Relaxed structures from a DFT study of these cases:
- BaTiO3 (R3m)
- perovskite BaTiO3; stress-free
- ilmenite-type BaTiO3; stress-free
- 4H hexagonal BaTiO3; stress-free
- defect-pyrochlore BaTiO3; stress-free

They can include metastable forms, forms that only their symmetry keeps from distorting, and reference structures, such as a clean host or a free molecule. Many lattices were held, and may come from another functional. Learned potentials proposed many of the starting structures, and made any amorphous part.

A crystal, started in the ilmenite structure (BaTiO3), relaxed in PBEsol with the lattice free:
{"group": "R-3", "cell": {"a": 5.403, "c": 16.675}, "sites": [["Ba", "6c", 0, 0, 0.1248], ["O", "18f", 0.0056, 0.5572, 0.9295], ["Ti", "6c", 0, 0, 0.3425]]}

A crystal, started in the ilmenite structure (BaTiO3), loosely relaxed in r2SCAN+rVV10 with the lattice free:
{"group": "R-3", "cell": {"a": 5.419, "c": 16.753}, "sites": [["Ba", "6c", 0, 0, 0.1244], ["O", "18f", 0.005, 0.5549, 0.9297], ["Ti", "6c", 0, 0, 0.3425]]}

A crystal, started in the ilmenite structure (BaTiO3), loosely relaxed in LDA with the lattice free:
{"group": "R-3", "cell": {"a": 5.349, "c": 16.48}, "sites": [["Ba", "6c", 0, 0, 0.1247], ["O", "18f", 0.0062, 0.5521, 0.9288], ["Ti", "6c", 0, 0, 0.3419]]}

A crystal, started in the hexagonal perovskite structure (BaTiO3), relaxed in PBEsol with the lattice free:
{"group": "P2_1", "cell": {"a": 5.715, "b": 9.431, "c": 5.72, "beta": 119.72}, "sites": [["Ba", "2a", 0.1666, 0.244, 0.8344], ["Ba", "2a", 0.4878, 0.4941, 0.4861], ["O", "2a", 0.0029, 0.4901, 0.5031], ["O", "2a", 0.0079, 0.4942, 0.0085], ["O", "2a", 0.1364, 0.2373, 0.3144], ["O", "2a", 0.3145, 0.7429, 0.6868], ["O", "2a", 0.3157, 0.7511, 0.1378], ["O", "2a", 0.4973, 0.9969, 0.9958], ["Ti", "2a", 0.1438, 0.6052, 0.8087], ["Ti", "2a", 0.1883, 0.8831, 0.8594]]}

A crystal, started in the hexagonal perovskite structure (BaTiO3), loosely relaxed in r2SCAN+rVV10 with the lattice free:
{"group": "P2_1", "cell": {"a": 5.738, "b": 9.454, "c": 5.742, "beta": 119.77}, "sites": [["Ba", "2a", 0.1667, 0.2441, 0.834], ["Ba", "2a", 0.4888, 0.4941, 0.4876], ["O", "2a", 0.0022, 0.4909, 0.5026], ["O", "2a", 0.0058, 0.4941, 0.0065], ["O", "2a", 0.1348, 0.2376, 0.3145], ["O", "2a", 0.3137, 0.7429, 0.6868], ["O", "2a", 0.3151, 0.7506, 0.1353], ["O", "2a", 0.4977, 0.9961, 0.9966], ["Ti", "2a", 0.1444, 0.6053, 0.8099], ["Ti", "2a", 0.1876, 0.8833, 0.8579]]}

A crystal, started in the hexagonal perovskite structure (BaTiO3), loosely relaxed in LDA with the lattice free:
{"group": "P2_1", "cell": {"a": 5.659, "b": 9.339, "c": 5.661, "beta": 119.82}, "sites": [["Ba", "2a", 0.1665, 0.244, 0.8341], ["Ba", "2a", 0.4889, 0.4941, 0.4878], ["O", "2a", 0.0014, 0.4907, 0.5007], ["O", "2a", 0.0052, 0.4941, 0.0054], ["O", "2a", 0.1366, 0.2393, 0.3158], ["O", "2a", 0.3157, 0.7433, 0.6849], ["O", "2a", 0.3164, 0.7488, 0.1373], ["O", "2a", 0.4994, 0.9966, 0.998], ["Ti", "2a", 0.1464, 0.6051, 0.812], ["Ti", "2a", 0.1861, 0.883, 0.8554]]}

A crystal, started in the pyrochlore structure (BaTiO3), relaxed in PBEsol with the lattice free:
{"group": "Cc", "cell": {"a": 10.365, "b": 10.388, "c": 7.326, "beta": 134.96}, "sites": [["Ba", "4a", 0.1318, 0.0005, 0.7458], ["Ba", "4a", 0.3969, 0.2559, 0.7617], ["O", "4a", 0.1293, 0.1795, 0.9944], ["O", "4a", 0.1312, 0.43, 0.4963], ["O", "4a", 0.323, 0.3751, 0.9946], ["O", "4a", 0.3233, 0.3751, 0.382], ["O", "4a", 0.432, 0.1253, 0.4954], ["O", "4a", 0.4324, 0.1253, 0.0994], ["Ti", "4a", 0.1257, 0.4994, 0.7412], ["Ti", "4a", 0.3709, 0.2519, 0.2368]]}

A crystal, started in the pyrochlore structure (BaTiO3), loosely relaxed in r2SCAN+rVV10 with the lattice free:
{"group": "Cc", "cell": {"a": 10.403, "b": 10.407, "c": 7.353, "beta": 134.97}, "sites": [["Ba", "4a", 0.1334, 0.2542, 0.2684], ["Ba", "4a", 0.3746, 0.4998, 0.26], ["O", "4a", 0.0665, 0.375, 0.8949], ["O", "4a", 0.0667, 0.375, 0.5082], ["O", "4a", 0.1771, 0.1251, 0.6157], ["O", "4a", 0.1773, 0.1251, 0.0085], ["O", "4a", 0.3732, 0.3198, 0.0082], ["O", "4a", 0.3735, 0.0696, 0.5085], ["Ti", "4a", 0.1154, 0.2517, 0.75], ["Ti", "4a", 0.369, 0.0002, 0.2533]]}

A crystal, started in the pyrochlore structure (BaTiO3), loosely relaxed in LDA with the lattice free:
{"group": "Cc", "cell": {"a": 10.264, "b": 10.304, "c": 7.259, "beta": 134.96}, "sites": [["Ba", "4a", 0.131, 0.0008, 0.7447], ["Ba", "4a", 0.4002, 0.2575, 0.7649], ["O", "4a", 0.1276, 0.1798, 0.9927], ["O", "4a", 0.131, 0.4301, 0.4962], ["O", "4a", 0.3219, 0.3752, 0.9937], ["O", "4a", 0.3221, 0.3754, 0.3808], ["O", "4a", 0.4308, 0.1256, 0.4946], ["O", "4a", 0.4313, 0.1258, 0.0983], ["Ti", "4a", 0.1269, 0.4998, 0.7424], ["Ti", "4a", 0.3739, 0.2511, 0.2393]]}
